Relaxed structures from a DFT study of EtCpH adsorbed on Ni-terminated δ-Ni2Si(100) (axes b < a < c)

They can include metastable forms and reference structures, such as a clean host or a free molecule. Learned potentials proposed many of the starting structures, and made any amorphous part.

A slab (C7H10Ni48Si24), relaxed in rev-vdW-DF2 with the first 32 atoms held:
89
Lattice="10.2355 0 0 -0.551 10.2207 0 0 0 25" pbc="T T F"
Ni 0.311 1.679 6
Ni 7.85 4.234 6
Ni 5.154 6.789 6
Ni 2.457 9.344 6
Ni 4.737 0.949 6.646
Ni 2.041 3.504 6.646
Ni 9.58 6.059 6.646
Ni 6.883 8.614 6.646
Si 9.008 0.055 6.872
Si 6.311 2.61 6.872
Si 3.615 5.165 6.872
Si 0.918 7.72 6.872
Si 2.542 1.332 7.232
Si -0.155 3.887 7.232
Si 7.384 6.443 7.232
Si 4.687 8.998 7.232
Ni 8.507 2.226 7.459
Ni 5.81 4.782 7.459
Ni 3.114 7.337 7.459
Ni 0.417 9.892 7.459
Ni 6.777 0.401 8.104
Ni 4.081 2.956 8.104
Ni 1.384 5.511 8.104
Ni 8.923 8.067 8.104
Ni 0.762 2.154 8.508
Ni 8.3 4.709 8.508
Ni 5.604 7.264 8.508
Ni 2.907 9.819 8.508
Ni 9.268 0.329 9.154
Ni 6.571 2.884 9.154
Ni 3.874 5.439 9.154
Ni 1.178 7.994 9.154
Si 9.832 6.325 9.24
Si 7.133 8.896 9.341
Si 4.997 1.225 9.351
Si 2.311 3.771 9.358
Si 8.731 2.462 9.793
Si 6.028 5.017 9.797
Si 3.342 7.57 9.787
Si 0.641 10.134 9.784
Ni 2.779 1.579 9.937
Ni 0.085 4.126 9.887
Ni 7.609 6.693 9.88
Ni 4.919 9.249 9.931
Ni 7.196 0.843 10.546
Ni 4.498 3.397 10.544
Ni 1.826 5.908 10.581
Ni 9.301 8.525 10.577
Ni 0.361 1.723 11.041
Ni 5.194 6.841 11.041
Ni 2.503 9.39 11.044
Ni 7.861 4.251 11.074
Ni 9.547 6.032 11.42
Ni 4.733 0.94 11.584
Ni 1.999 3.506 11.603
Ni 6.883 8.57 11.579
Si 0.88 7.684 11.956
Ni 8.501 2.175 12.231
Si -0.189 3.897 12.199
Ni 5.748 4.774 12.236
Si 7.389 6.412 12.193
Ni 3.101 7.311 12.233
Ni 0.398 9.878 12.234
Si 8.398 10.162 12.247
Si 2.534 1.325 12.264
Si 6.262 2.558 12.302
Si 3.49 5.09 12.338
Si 4.683 8.984 12.258
Ni 6.756 0.358 12.901
Ni 4.047 2.921 12.905
Ni 1.216 5.595 12.997
Ni 8.991 7.923 12.998
H 8.431 4.92 14.436
C 0.892 6.712 14.79
C -0.198 7.724 14.804
H 7.273 9.615 14.816
C 0.327 5.423 14.864
C 8.786 7.073 14.926
C 9.064 5.572 15.061
H 1.91 6.973 15.081
H 0.002 8.753 15.107
H 6.648 7.207 15.155
H 0.857 4.559 15.273
C 7.557 7.608 15.637
C 7.433 9.119 15.793
H 8.835 5.292 16.11
H 8.334 9.565 16.243
H 6.576 9.367 16.435
H 7.571 7.158 16.65

A slab (C7H10Ni48Si24), relaxed in rev-vdW-DF2 with the first 32 atoms held:
89
Lattice="10.2355 0 0 -0.551 10.2207 0 0 0 25" pbc="T T F"
Ni 0.311 1.679 6
Ni 7.85 4.234 6
Ni 5.154 6.789 6
Ni 2.457 9.344 6
Ni 4.737 0.949 6.646
Ni 2.041 3.504 6.646
Ni 9.58 6.059 6.646
Ni 6.883 8.614 6.646
Si 9.008 0.055 6.872
Si 6.311 2.61 6.872
Si 3.615 5.165 6.872
Si 0.918 7.72 6.872
Si 2.542 1.332 7.232
Si -0.155 3.887 7.232
Si 7.384 6.443 7.232
Si 4.687 8.998 7.232
Ni 8.507 2.226 7.459
Ni 5.81 4.782 7.459
Ni 3.114 7.337 7.459
Ni 0.417 9.892 7.459
Ni 6.777 0.401 8.104
Ni 4.081 2.956 8.104
Ni 1.384 5.511 8.104
Ni 8.923 8.067 8.104
Ni 0.762 2.154 8.508
Ni 8.3 4.709 8.508
Ni 5.604 7.264 8.508
Ni 2.907 9.819 8.508
Ni 9.268 0.329 9.154
Ni 6.571 2.884 9.154
Ni 3.874 5.439 9.154
Ni 1.178 7.994 9.154
Si 2.294 3.77 9.244
Si 7.143 8.889 9.348
Si 5.006 1.215 9.355
Si 9.831 6.342 9.352
Si 8.726 2.462 9.796
Si 6.04 5.015 9.787
Si 3.333 7.578 9.787
Si 0.641 10.124 9.796
Ni 2.78 1.569 9.889
Ni 0.071 4.139 9.884
Ni 7.616 6.693 9.933
Ni 4.923 9.243 9.934
Ni 7.193 0.84 10.541
Ni 9.341 8.508 10.542
Ni 4.522 3.352 10.577
Ni 1.756 5.974 10.58
Ni 7.895 4.287 11.038
Ni 5.193 6.835 11.044
Ni 2.506 9.39 11.042
Ni 0.326 1.692 11.074
Ni 2.011 3.473 11.425
Ni 4.695 0.948 11.598
Ni 9.582 6.018 11.594
Ni 6.873 8.605 11.579
Si 3.574 5.127 11.952
Si 2.508 1.338 12.205
Ni 8.448 2.216 12.228
Si -0.143 3.855 12.196
Ni 5.797 4.755 12.226
Ni 3.084 7.323 12.234
Ni 0.412 9.833 12.237
Si 8.959 0.002 12.291
Si 6.192 2.534 12.323
Si 7.375 6.43 12.26
Si 0.846 7.596 12.32
Si 4.674 8.989 12.262
Ni 6.744 0.364 12.9
Ni 8.886 8.03 12.9
Ni 3.925 3.03 12.992
Ni 1.457 5.361 13.007
H 0.94 2.383 14.518
H 8.679 4.552 14.516
C 3.658 4.164 14.77
C 2.579 5.183 14.774
C 3.081 2.883 14.884
C 1.322 4.547 14.939
H 4.683 4.421 15.042
C 1.587 3.049 15.112
H 2.783 6.214 15.074
H 3.611 2.019 15.29
H 0.084 6.245 15.412
C 9.055 4.489 15.548
C 0.172 5.183 15.694
H 9.113 3.423 15.818
H 1.379 2.801 16.174
H 8.307 4.96 16.203
H 0.457 5.172 16.766

A slab (C7H10Ni48Si24), relaxed in rev-vdW-DF2 with the first 32 atoms held:
89
Lattice="10.2355 0 0 -0.551 10.2207 0 0 0 25" pbc="T T F"
Ni 0.311 1.679 6
Ni 7.85 4.234 6
Ni 5.154 6.789 6
Ni 2.457 9.344 6
Ni 4.737 0.949 6.646
Ni 2.041 3.504 6.646
Ni 9.58 6.059 6.646
Ni 6.883 8.614 6.646
Si 9.008 0.055 6.872
Si 6.311 2.61 6.872
Si 3.615 5.165 6.872
Si 0.918 7.72 6.872
Si 2.542 1.332 7.232
Si -0.155 3.887 7.232
Si 7.384 6.443 7.232
Si 4.687 8.998 7.232
Ni 8.507 2.226 7.459
Ni 5.81 4.782 7.459
Ni 3.114 7.337 7.459
Ni 0.417 9.892 7.459
Ni 6.777 0.401 8.104
Ni 4.081 2.956 8.104
Ni 1.384 5.511 8.104
Ni 8.923 8.067 8.104
Ni 0.762 2.154 8.508
Ni 8.3 4.709 8.508
Ni 5.604 7.264 8.508
Ni 2.907 9.819 8.508
Ni 9.268 0.329 9.154
Ni 6.571 2.884 9.154
Ni 3.874 5.439 9.154
Ni 1.178 7.994 9.154
Si 7.135 8.881 9.239
Si 2.302 3.779 9.348
Si 4.989 1.233 9.357
Si 9.849 6.325 9.351
Si 8.727 2.467 9.787
Si 6.034 5.012 9.797
Si 3.333 7.573 9.796
Si 0.646 10.125 9.787
Ni 2.774 1.582 9.935
Ni 0.083 4.132 9.933
Ni 7.623 6.68 9.882
Ni 4.912 9.249 9.885
Ni 4.498 3.396 10.543
Ni 1.802 5.953 10.541
Ni 7.147 0.864 10.581
Ni 9.364 8.463 10.578
Ni 0.353 1.723 11.045
Ni 7.902 4.28 11.04
Ni 2.499 9.397 11.041
Ni 5.164 6.798 11.076
Ni 6.852 8.581 11.417
Ni 4.738 0.906 11.6
Ni 2.032 3.494 11.578
Ni 9.538 6.058 11.592
Si 8.972 0.017 11.951
Ni 8.479 2.214 12.232
Ni 5.808 4.716 12.235
Si 7.349 6.447 12.192
Ni 3.052 7.329 12.235
Si 4.695 8.962 12.198
Ni 0.404 9.863 12.232
Si 2.533 1.32 12.262
Si 6.24 2.478 12.339
Si -0.167 3.879 12.262
Si 3.568 5.113 12.291
Si 0.795 7.643 12.317
Ni 4.044 2.92 12.902
Ni 1.351 5.474 12.899
Ni 6.863 0.239 12.995
Ni 8.76 8.137 12.994
H 5.786 7.41 14.442
C 8.494 9.177 14.802
C 7.424 10.207 14.797
C 7.914 7.89 14.909
C 6.17 9.567 14.869
H 8.176 1.018 15.091
C 6.405 8.078 15.063
H 9.514 9.423 15.109
H 8.12 5.766 15.198
H 9.643 6.649 15.217
H 5.275 10.046 15.272
C 8.594 6.698 15.551
H 6.143 7.837 16.113
C 8.555 6.751 17.086
H 9.089 5.888 17.51
H 7.525 6.725 17.471
H 9.034 7.667 17.461

A slab (C7H10Ni48Si24), relaxed in rev-vdW-DF2 with the first 32 atoms held:
89
Lattice="10.2355 0 0 -0.551 10.2207 0 0 0 25" pbc="T T F"
Ni 0.311 1.679 6
Ni 7.85 4.234 6
Ni 5.154 6.789 6
Ni 2.457 9.344 6
Ni 4.737 0.949 6.646
Ni 2.041 3.504 6.646
Ni 9.58 6.059 6.646
Ni 6.883 8.614 6.646
Si 9.008 0.055 6.872
Si 6.311 2.61 6.872
Si 3.615 5.165 6.872
Si 0.918 7.72 6.872
Si 2.542 1.332 7.232
Si -0.155 3.887 7.232
Si 7.384 6.443 7.232
Si 4.687 8.998 7.232
Ni 8.507 2.226 7.459
Ni 5.81 4.782 7.459
Ni 3.114 7.337 7.459
Ni 0.417 9.892 7.459
Ni 6.777 0.401 8.104
Ni 4.081 2.956 8.104
Ni 1.384 5.511 8.104
Ni 8.923 8.067 8.104
Ni 0.762 2.154 8.508
Ni 8.3 4.709 8.508
Ni 5.604 7.264 8.508
Ni 2.907 9.819 8.508
Ni 9.268 0.329 9.154
Ni 6.571 2.884 9.154
Ni 3.874 5.439 9.154
Ni 1.178 7.994 9.154
Si 9.828 6.323 9.22
Si 2.309 3.768 9.346
Si 5 1.223 9.352
Si 7.133 8.898 9.363
Si 8.731 2.46 9.796
Si 6.035 5.017 9.793
Si 3.347 7.574 9.78
Si 0.638 10.137 9.785
Ni 2.782 1.578 9.93
Ni 0.083 4.13 9.883
Ni 7.612 6.693 9.887
Ni 4.922 9.249 9.94
Ni 7.199 0.842 10.544
Ni 4.498 3.4 10.545
Ni 1.826 5.904 10.579
Ni 9.287 8.532 10.576
Ni 0.364 1.732 11.034
Ni 5.202 6.841 11.035
Ni 2.503 9.399 11.04
Ni 7.87 4.249 11.083
Ni 9.566 6.04 11.405
Ni 4.733 0.945 11.585
Ni 1.99 3.507 11.592
Ni 6.892 8.563 11.615
Si 0.907 7.709 11.891
Ni 8.508 2.166 12.239
Si -0.19 3.9 12.192
Ni 5.761 4.775 12.235
Si 3.507 5.097 12.245
Si 7.405 6.404 12.197
Ni 3.113 7.315 12.22
Ni 0.388 9.895 12.226
Si 2.534 1.332 12.259
Si 6.267 2.56 12.299
Si 4.687 8.992 12.27
Si 8.385 10.148 12.325
Ni 6.747 0.368 12.906
Ni 4.044 2.934 12.901
Ni 1.23 5.653 13.004
Ni 9.087 7.91 12.996
H 1.784 8.519 14.618
H 2.628 3.747 14.829
C 0.111 5.734 14.804
C 9.277 6.758 14.786
C -0.375 8.037 14.909
C 1.369 6.356 14.985
H 8.25 6.505 15.049
H -0.111 4.699 15.067
H 3.495 6.114 15.244
C 1.11 7.853 15.176
H 9.33 8.901 15.313
C 2.56 5.753 15.706
C 2.589 4.232 15.822
H 1.699 3.845 16.342
H 1.278 8.073 16.252
H 3.475 3.909 16.388
H 2.555 6.181 16.728

A slab (C7H10Ni48Si24), relaxed in rev-vdW-DF2 with the first 32 atoms held:
89
Lattice="10.2355 0 0 -0.551 10.2207 0 0 0 25" pbc="T T F"
Ni 0.311 1.679 6
Ni 7.85 4.234 6
Ni 5.154 6.789 6
Ni 2.457 9.344 6
Ni 4.737 0.949 6.646
Ni 2.041 3.504 6.646
Ni 9.58 6.059 6.646
Ni 6.883 8.614 6.646
Si 9.008 0.055 6.872
Si 6.311 2.61 6.872
Si 3.615 5.165 6.872
Si 0.918 7.72 6.872
Si 2.542 1.332 7.232
Si -0.155 3.887 7.232
Si 7.384 6.443 7.232
Si 4.687 8.998 7.232
Ni 8.507 2.226 7.459
Ni 5.81 4.782 7.459
Ni 3.114 7.337 7.459
Ni 0.417 9.892 7.459
Ni 6.777 0.401 8.104
Ni 4.081 2.956 8.104
Ni 1.384 5.511 8.104
Ni 8.923 8.067 8.104
Ni 0.762 2.154 8.508
Ni 8.3 4.709 8.508
Ni 5.604 7.264 8.508
Ni 2.907 9.819 8.508
Ni 9.268 0.329 9.154
Ni 6.571 2.884 9.154
Ni 3.874 5.439 9.154
Ni 1.178 7.994 9.154
Si 7.136 8.874 9.244
Si 4.986 1.229 9.339
Si 2.295 3.782 9.359
Si 9.848 6.319 9.36
Si 8.75 2.488 9.725
Si 6.047 5.02 9.802
Si 3.346 7.58 9.783
Si 0.656 10.138 9.774
Ni 2.776 1.586 9.941
Ni 7.622 6.68 9.902
Ni 4.936 9.259 9.898
Ni 0.081 4.139 9.962
Ni 4.485 3.418 10.53
Ni 1.812 5.96 10.537
Ni 7.193 0.931 10.601
Ni 9.384 8.442 10.572
Ni 0.295 1.744 11.049
Ni 2.536 9.395 11.024
Ni 7.9 4.151 11.109
Ni 5.178 6.831 11.059
Ni 6.876 8.614 11.45
Ni 4.757 0.921 11.584
Ni 2.021 3.481 11.594
Ni 9.495 6.057 11.612
Si 9.012 0.059 11.819
Si 6.266 2.557 12.158
Ni 5.78 4.763 12.235
Si 7.319 6.456 12.209
Ni 3.074 7.32 12.24
Si 0.828 7.643 12.205
Si 4.685 8.968 12.216
Ni 0.44 9.866 12.169
Si 2.551 1.323 12.273
Si -0.183 3.863 12.29
Si 3.541 5.101 12.307
Ni 8.489 2.147 12.604
Ni 4.07 2.921 12.885
Ni 1.331 5.481 12.884
Ni 6.827 0.269 12.969
Ni 8.771 8.228 13.014
H 0.274 0.627 14.357
H 9.152 7.303 14.369
C 8.485 1.545 14.587
C 8.309 9.383 14.709
C 6.883 9.671 14.833
C 9.559 0.507 14.901
C 7.224 0.86 14.857
H 8.615 2.552 15.005
H 6.153 8.922 15.142
H 6.324 1.349 15.233
C 8.905 8.101 15.208
H 0.738 8.764 15.38
H 8.151 7.527 15.771
H 9.792 0.599 15.985
C -0.016 8.229 15.976
H 0.388 7.234 16.212
H -0.172 8.775 16.919
